Relaxed structures from a DFT study of HfCl4 adsorbed on Ru(0001), with a quarter layer of O in hcp hollows (2×2)

They can include metastable forms and reference structures, such as a clean host or a free molecule. Learned potentials proposed many of the starting structures, and made any amorphous part.

A slab (Cl4HfO4Ru64), relaxed in r2SCAN+rVV10 with the first 32 atoms held:
73
Lattice="10.788 0 0 -5.394 9.3427 0 0 0 28" pbc="T T F"
Ru 0 1.557 5
Ru 2.697 1.557 5
Ru 5.394 1.557 5
Ru 8.091 1.557 5
Ru -1.349 3.893 5
Ru 1.349 3.893 5
Ru 4.045 3.893 5
Ru 6.743 3.893 5
Ru -2.697 6.229 5
Ru 0 6.229 5
Ru 2.697 6.229 5
Ru 5.394 6.229 5
Ru -4.045 8.564 5
Ru -1.349 8.564 5
Ru 1.349 8.564 5
Ru 4.045 8.564 5
Ru 1.349 0.779 7.126
Ru 4.045 0.779 7.126
Ru 6.743 0.779 7.126
Ru 9.44 0.779 7.126
Ru 0 3.114 7.126
Ru 2.697 3.114 7.126
Ru 5.394 3.114 7.126
Ru 8.091 3.114 7.126
Ru -1.349 5.45 7.126
Ru 1.349 5.45 7.126
Ru 4.045 5.45 7.126
Ru 6.743 5.45 7.126
Ru -2.697 7.786 7.126
Ru 0 7.786 7.126
Ru 2.697 7.786 7.126
Ru 5.394 7.786 7.126
Ru -0.001 1.553 9.234
Ru 5.406 1.554 9.236
Ru -2.691 6.224 9.215
Ru 2.702 6.214 9.192
Ru 1.363 8.582 9.247
Ru 4.037 8.584 9.245
Ru 2.701 1.529 9.271
Ru 8.096 1.535 9.28
Ru -1.321 3.905 9.28
Ru 1.324 3.9 9.255
Ru 4.075 3.896 9.257
Ru 6.719 3.907 9.277
Ru 0.003 6.205 9.265
Ru 5.4 6.204 9.263
Ru -4.025 8.568 9.282
Ru -1.365 8.569 9.28
Ru 2.7 7.794 11.238
Ru 3.952 0.738 11.349
Ru 2.699 3.128 11.261
Ru 8.091 3.138 11.275
Ru 1.296 5.41 11.338
Ru 4.106 5.407 11.341
Ru 0.025 7.776 11.318
Ru 5.371 7.775 11.318
Ru 1.453 0.735 11.353
Ru 6.811 0.752 11.378
Ru 9.378 0.759 11.379
Ru 0.012 3.22 11.353
Ru 5.381 3.222 11.355
Ru -1.262 5.4 11.358
Ru 6.661 5.404 11.355
Ru -2.695 7.87 11.356
O 0.063 1.589 12.462
O 5.344 1.59 12.463
O -2.693 6.213 12.475
O 2.703 6.238 12.707
Cl 8.1 0.915 13.816
Cl 0.186 7.78 13.799
Cl 5.214 7.776 13.8
Hf 2.7 7.794 13.977
Cl 2.696 6.939 16.141

A slab (Cl4HfO4Ru64), relaxed in r2SCAN+rVV10 with the first 32 atoms held:
73
Lattice="10.788 0 0 -5.394 9.3427 0 0 0 28" pbc="T T F"
Ru 0 1.557 5
Ru 2.697 1.557 5
Ru 5.394 1.557 5
Ru 8.091 1.557 5
Ru -1.349 3.893 5
Ru 1.349 3.893 5
Ru 4.045 3.893 5
Ru 6.743 3.893 5
Ru -2.697 6.229 5
Ru 0 6.229 5
Ru 2.697 6.229 5
Ru 5.394 6.229 5
Ru -4.045 8.564 5
Ru -1.349 8.564 5
Ru 1.349 8.564 5
Ru 4.045 8.564 5
Ru 1.349 0.779 7.126
Ru 4.045 0.779 7.126
Ru 6.743 0.779 7.126
Ru 9.44 0.779 7.126
Ru 0 3.114 7.126
Ru 2.697 3.114 7.126
Ru 5.394 3.114 7.126
Ru 8.091 3.114 7.126
Ru -1.349 5.45 7.126
Ru 1.349 5.45 7.126
Ru 4.045 5.45 7.126
Ru 6.743 5.45 7.126
Ru -2.697 7.786 7.126
Ru 0 7.786 7.126
Ru 2.697 7.786 7.126
Ru 5.394 7.786 7.126
Ru 2.715 1.539 9.246
Ru 5.396 1.55 9.237
Ru -0.005 1.56 9.194
Ru -2.689 6.231 9.237
Ru 2.702 6.226 9.215
Ru -4.021 8.558 9.245
Ru 8.089 1.53 9.259
Ru -1.326 3.909 9.259
Ru 1.332 3.905 9.262
Ru 4.061 3.902 9.281
Ru 6.722 3.905 9.269
Ru 0.006 6.199 9.279
Ru 5.394 6.21 9.281
Ru -1.368 8.576 9.277
Ru 1.377 8.574 9.279
Ru 4.027 8.572 9.262
Ru 1.366 0.769 11.239
Ru 9.381 0.752 11.338
Ru 2.678 3.097 11.318
Ru 8.104 3.107 11.261
Ru -0.006 3.179 11.338
Ru 5.409 3.217 11.348
Ru 6.66 5.386 11.348
Ru 0.017 7.776 11.274
Ru 5.4 7.811 11.318
Ru 3.995 0.738 11.378
Ru 6.849 0.729 11.357
Ru -1.252 5.382 11.356
Ru 1.271 5.406 11.356
Ru 4.125 5.404 11.358
Ru -2.687 7.85 11.378
Ru 2.696 7.875 11.356
O 5.457 1.585 12.46
O -2.689 6.16 12.46
O 2.695 6.229 12.478
O 0.014 1.549 12.71
Cl 2.601 2.957 13.8
Cl 5.482 7.947 13.8
Cl -1.902 8.883 13.806
Hf 1.357 0.773 13.981
Cl 0.62 1.197 16.147

A slab (Cl4HfO4Ru64), relaxed in r2SCAN+rVV10 with the first 32 atoms held:
73
Lattice="10.788 0 0 -5.394 9.3427 0 0 0 28" pbc="T T F"
Ru 0 1.557 5
Ru 2.697 1.557 5
Ru 5.394 1.557 5
Ru 8.091 1.557 5
Ru -1.349 3.893 5
Ru 1.349 3.893 5
Ru 4.045 3.893 5
Ru 6.743 3.893 5
Ru -2.697 6.229 5
Ru 0 6.229 5
Ru 2.697 6.229 5
Ru 5.394 6.229 5
Ru -4.045 8.564 5
Ru -1.349 8.564 5
Ru 1.349 8.564 5
Ru 4.045 8.564 5
Ru 1.349 0.779 7.126
Ru 4.045 0.779 7.126
Ru 6.743 0.779 7.126
Ru 9.44 0.779 7.126
Ru 0 3.114 7.126
Ru 2.697 3.114 7.126
Ru 5.394 3.114 7.126
Ru 8.091 3.114 7.126
Ru -1.349 5.45 7.126
Ru 1.349 5.45 7.126
Ru 4.045 5.45 7.126
Ru 6.743 5.45 7.126
Ru -2.697 7.786 7.126
Ru 0 7.786 7.126
Ru 2.697 7.786 7.126
Ru 5.394 7.786 7.126
Ru 0.012 1.554 9.236
Ru 5.393 1.553 9.234
Ru -2.692 6.214 9.192
Ru 2.703 6.224 9.215
Ru -4.031 8.582 9.247
Ru -1.358 8.585 9.245
Ru 2.702 1.535 9.28
Ru 8.095 1.529 9.271
Ru -1.319 3.896 9.257
Ru 1.325 3.907 9.277
Ru 4.074 3.905 9.28
Ru 6.718 3.9 9.255
Ru 0.006 6.204 9.263
Ru 5.397 6.205 9.265
Ru 1.369 8.568 9.282
Ru 4.029 8.569 9.28
Ru -2.694 7.794 11.238
Ru 9.346 0.738 11.349
Ru 2.697 3.138 11.275
Ru 8.093 3.128 11.26
Ru -1.288 5.407 11.341
Ru 6.69 5.41 11.338
Ru -0.023 7.775 11.318
Ru 5.419 7.776 11.318
Ru 6.847 0.735 11.353
Ru 1.417 0.753 11.378
Ru 3.984 0.76 11.378
Ru -0.013 3.222 11.355
Ru 5.406 3.221 11.353
Ru 1.268 5.404 11.355
Ru 4.133 5.401 11.359
Ru 2.699 7.87 11.356
O -0.05 1.591 12.463
O 5.457 1.589 12.462
O 2.701 6.213 12.475
O -2.691 6.238 12.708
Cl 2.704 0.914 13.817
Cl -0.181 7.777 13.8
Cl 5.58 7.78 13.799
Hf -2.694 7.794 13.979
Cl -2.697 6.95 16.147

A slab (Cl4HfO4Ru64), relaxed in r2SCAN+rVV10 with the first 32 atoms held:
73
Lattice="10.788 0 0 -5.394 9.3427 0 0 0 28" pbc="T T F"
Ru 0 1.557 5
Ru 2.697 1.557 5
Ru 5.394 1.557 5
Ru 8.091 1.557 5
Ru -1.349 3.893 5
Ru 1.349 3.893 5
Ru 4.045 3.893 5
Ru 6.743 3.893 5
Ru -2.697 6.229 5
Ru 0 6.229 5
Ru 2.697 6.229 5
Ru 5.394 6.229 5
Ru -4.045 8.564 5
Ru -1.349 8.564 5
Ru 1.349 8.564 5
Ru 4.045 8.564 5
Ru 1.349 0.779 7.126
Ru 4.045 0.779 7.126
Ru 6.743 0.779 7.126
Ru 9.44 0.779 7.126
Ru 0 3.114 7.126
Ru 2.697 3.114 7.126
Ru 5.394 3.114 7.126
Ru 8.091 3.114 7.126
Ru -1.349 5.45 7.126
Ru 1.349 5.45 7.126
Ru 4.045 5.45 7.126
Ru 6.743 5.45 7.126
Ru -2.697 7.786 7.126
Ru 0 7.786 7.126
Ru 2.697 7.786 7.126
Ru 5.394 7.786 7.126
Ru 0.007 1.545 9.232
Ru 5.396 1.554 9.234
Ru -1.321 3.909 9.23
Ru -2.691 6.226 9.235
Ru 2.701 6.223 9.213
Ru 2.702 1.54 9.28
Ru 8.096 1.523 9.251
Ru 1.328 3.9 9.264
Ru 4.064 3.905 9.269
Ru 6.717 3.906 9.259
Ru 0.006 6.2 9.263
Ru 5.397 6.204 9.271
Ru -4.018 8.567 9.262
Ru -1.37 8.578 9.27
Ru 1.376 8.576 9.266
Ru 4.021 8.573 9.257
Ru 8.106 3.109 11.244
Ru -0.02 3.183 11.318
Ru 5.415 3.212 11.341
Ru -1.26 5.397 11.345
Ru 0.024 7.773 11.263
Ru 5.374 7.789 11.261
Ru 1.379 0.748 11.372
Ru 4.003 0.743 11.366
Ru 6.84 0.729 11.35
Ru 9.359 0.735 11.355
Ru 2.7 3.138 11.353
Ru 1.274 5.422 11.351
Ru 4.139 5.417 11.352
Ru 6.662 5.395 11.35
Ru -2.7 7.832 11.362
Ru 2.7 7.878 11.355
O 5.463 1.579 12.465
O -2.689 6.156 12.47
O 2.699 6.247 12.483
O -0.094 1.597 12.693
Cl -2.645 9.263 13.342
Cl 3.103 3.333 13.841
Hf 0.761 2.875 13.994
Cl -0.379 4.722 14.828
Cl 0.63 1.389 15.781

A slab (Cl4HfO4Ru64), relaxed in rev-vdW-DF2 with the first 32 atoms held:
73
Lattice="10.8452 0 0 -5.4226 9.3922 0 0 0 28.1484" pbc="T T F"
Ru 0 1.565 5.027
Ru 2.711 1.565 5.027
Ru 5.423 1.565 5.027
Ru 8.134 1.565 5.027
Ru -1.356 3.914 5.027
Ru 1.356 3.914 5.027
Ru 4.066 3.914 5.027
Ru 6.779 3.914 5.027
Ru -2.711 6.262 5.027
Ru 0 6.262 5.027
Ru 2.711 6.262 5.027
Ru 5.423 6.262 5.027
Ru -4.066 8.609 5.027
Ru -1.356 8.609 5.027
Ru 1.356 8.609 5.027
Ru 4.066 8.609 5.027
Ru 1.356 0.783 7.164
Ru 4.066 0.783 7.164
Ru 6.779 0.783 7.164
Ru 9.49 0.783 7.164
Ru 0 3.131 7.164
Ru 2.711 3.131 7.164
Ru 5.423 3.131 7.164
Ru 8.134 3.131 7.164
Ru -1.356 5.479 7.164
Ru 1.356 5.479 7.164
Ru 4.066 5.479 7.164
Ru 6.779 5.479 7.164
Ru -2.711 7.827 7.164
Ru 0 7.827 7.164
Ru 2.711 7.827 7.164
Ru 5.423 7.827 7.164
Ru -2.706 6.247 9.242
Ru 2.715 1.546 9.327
Ru 8.137 1.539 9.319
Ru 0.012 1.562 9.286
Ru 5.421 1.561 9.284
Ru -1.329 3.917 9.304
Ru 1.333 3.928 9.322
Ru 4.093 3.925 9.325
Ru 6.756 3.919 9.303
Ru 0.005 6.24 9.311
Ru 5.425 6.24 9.312
Ru 2.717 6.257 9.265
Ru -4.055 8.627 9.295
Ru -1.364 8.63 9.293
Ru 1.374 8.613 9.33
Ru 4.051 8.613 9.328
Ru 8.135 3.145 11.322
Ru 2.711 3.157 11.334
Ru -2.709 7.833 11.298
Ru 6.88 0.74 11.413
Ru 9.397 0.744 11.409
Ru 1.423 0.759 11.437
Ru 4.007 0.767 11.437
Ru -0.013 3.236 11.414
Ru 5.433 3.234 11.413
Ru -1.301 5.437 11.399
Ru 1.277 5.433 11.414
Ru 4.151 5.429 11.417
Ru 6.732 5.441 11.394
Ru -0.025 7.817 11.382
Ru 5.448 7.818 11.382
Ru 2.712 7.909 11.415
O -0.051 1.598 12.532
O 5.487 1.597 12.533
O 2.715 6.247 12.542
O -2.706 6.266 12.774
Cl 2.719 0.903 13.889
Cl -0.186 7.815 13.863
Cl 5.613 7.82 13.863
Hf -2.709 7.83 14.055
Cl -2.712 6.971 16.226

A slab (Cl4HfO4Ru64), relaxed in vdW-DF2 with the first 32 atoms held:
73
Lattice="11.1785 0 0 -5.5893 9.6809 0 0 0 29.0136" pbc="T T F"
Ru 0 1.613 5.181
Ru 2.795 1.613 5.181
Ru 5.589 1.613 5.181
Ru 8.384 1.613 5.181
Ru -1.398 4.034 5.181
Ru 1.398 4.034 5.181
Ru 4.191 4.034 5.181
Ru 6.987 4.034 5.181
Ru -2.795 6.455 5.181
Ru 0 6.455 5.181
Ru 2.795 6.455 5.181
Ru 5.589 6.455 5.181
Ru -4.191 8.874 5.181
Ru -1.398 8.874 5.181
Ru 1.398 8.874 5.181
Ru 4.191 8.874 5.181
Ru 1.398 0.807 7.384
Ru 4.191 0.807 7.384
Ru 6.987 0.807 7.384
Ru 9.782 0.807 7.384
Ru 0 3.227 7.384
Ru 2.795 3.227 7.384
Ru 5.589 3.227 7.384
Ru 8.384 3.227 7.384
Ru -1.398 5.647 7.384
Ru 1.398 5.647 7.384
Ru 4.191 5.647 7.384
Ru 6.987 5.647 7.384
Ru -2.795 8.068 7.384
Ru 0 8.068 7.384
Ru 2.795 8.068 7.384
Ru 5.589 8.068 7.384
Ru 0.005 1.612 9.544
Ru 5.595 1.612 9.542
Ru -2.79 6.443 9.534
Ru 2.8 6.452 9.544
Ru 2.798 1.589 9.608
Ru 8.386 1.582 9.617
Ru -1.369 4.042 9.601
Ru 4.223 4.048 9.615
Ru 6.961 4.045 9.596
Ru 1.37 4.051 9.61
Ru 0.004 6.429 9.603
Ru 5.592 6.429 9.604
Ru -4.173 8.892 9.59
Ru -1.412 8.893 9.586
Ru 1.42 8.882 9.626
Ru 4.172 8.882 9.622
Ru 2.794 3.233 11.676
Ru 8.384 3.242 11.67
Ru -0.029 8.054 11.724
Ru 5.618 8.054 11.723
Ru -2.792 8.151 11.682
Ru 1.497 0.766 11.762
Ru 4.103 0.773 11.759
Ru 7.09 0.76 11.777
Ru 9.689 0.765 11.772
Ru -0.011 3.339 11.777
Ru 5.598 3.338 11.776
Ru -1.318 5.585 11.764
Ru 1.304 5.586 11.769
Ru 4.293 5.58 11.772
Ru 6.918 5.59 11.757
Ru 2.796 8.169 11.774
O 0.015 1.624 12.874
O 5.589 1.623 12.876
O 2.8 6.435 12.869
O -2.789 6.514 13.099
Cl -0.247 7.928 14.326
Cl 5.834 7.923 14.325
Hf -2.796 7.835 14.73
Cl 2.792 0.451 15.412
Cl -2.796 6.416 16.606
